Trigonal Sr3Au2Mg2P4 from first principles

This crystal was built from Sr3Ag2Zn2P4 (P-3m1; itself a constructed crystal) by replacing Zn by Mg, then replacing Ag by Au.

Method
Structure relaxed by r2SCAN in our DFT code. Relaxed separately: PBEsol (our DFT code) and the machine-learned potential PET-OMAD-S.

Computing times, on virtual CPUs of a shared AMD EPYC server
Method | k-points | One run
r2SCAN (our DFT code) | 9×9×2 | 49 s on 1 CPU
PBEsol (our DFT code) | 9×9×2 | 28 s on 1 CPU
OFR2 (VASP) | 9×9×2 | not given
r2SCAN+SOC (our DFT code) | 9×9×2 | 53 s on 2 CPUs
HSE06 (our DFT code) | 9×9×2 | 41 s on 6 CPUs
PET-OMAD-S | n/a | under 1 s on 1 CPU
One run is the wall time to compute the 11-atom cell from scratch, at fixed geometry with those k-points, plus any analysis of its bands, orbitals and charges, which differs between methods.

The formation energy's elemental references include orthorhombic P.

Properties
Property | r2SCAN | PBEsol | PET-OMAD-S
Formation energy (eV/atom) | −1.099 | −0.966 | −0.958
Volume per atom (Å³) | 23.22 | 22.59 | 22.58
Bulk modulus (GPa) | n/a | 66 | 61
Shear modulus (GPa) | n/a | 42 | 40

It has no band gap in r2SCAN. The hybrid SCAN0 in the program VASP has no result, as it failed a test of convergence.

Stability
At 0 K, r2SCAN finds no imaginary vibration at the zone centre.

Structure
The crystal is trigonal (P-3m1). Its primitive cell in JSON:
{"lattice_angstrom": [[2.1635, 0.0, 3.7474], [-4.3271, 0.0, 0.0], [0.0, -15.7487, 0.0]], "species": ["P", "P", "P", "P", "Mg", "Mg", "Sr", "Sr", "Sr", "Au", "Au"], "fractional": [[0.3333, 0.6667, 0.3923], [0.6667, 0.3333, 0.6077], [0.3333, 0.6667, 0.8645], [0.6667, 0.3333, 0.1355], [0.3333, 0.6667, 0.5593], [0.6667, 0.3333, 0.4407], [0.0, 0.0, 0.0], [0.0, 0.0, 0.2697], [0.0, 0.0, 0.7303], [0.3333, 0.6667, 0.1349], [0.6667, 0.3333, 0.8651]]}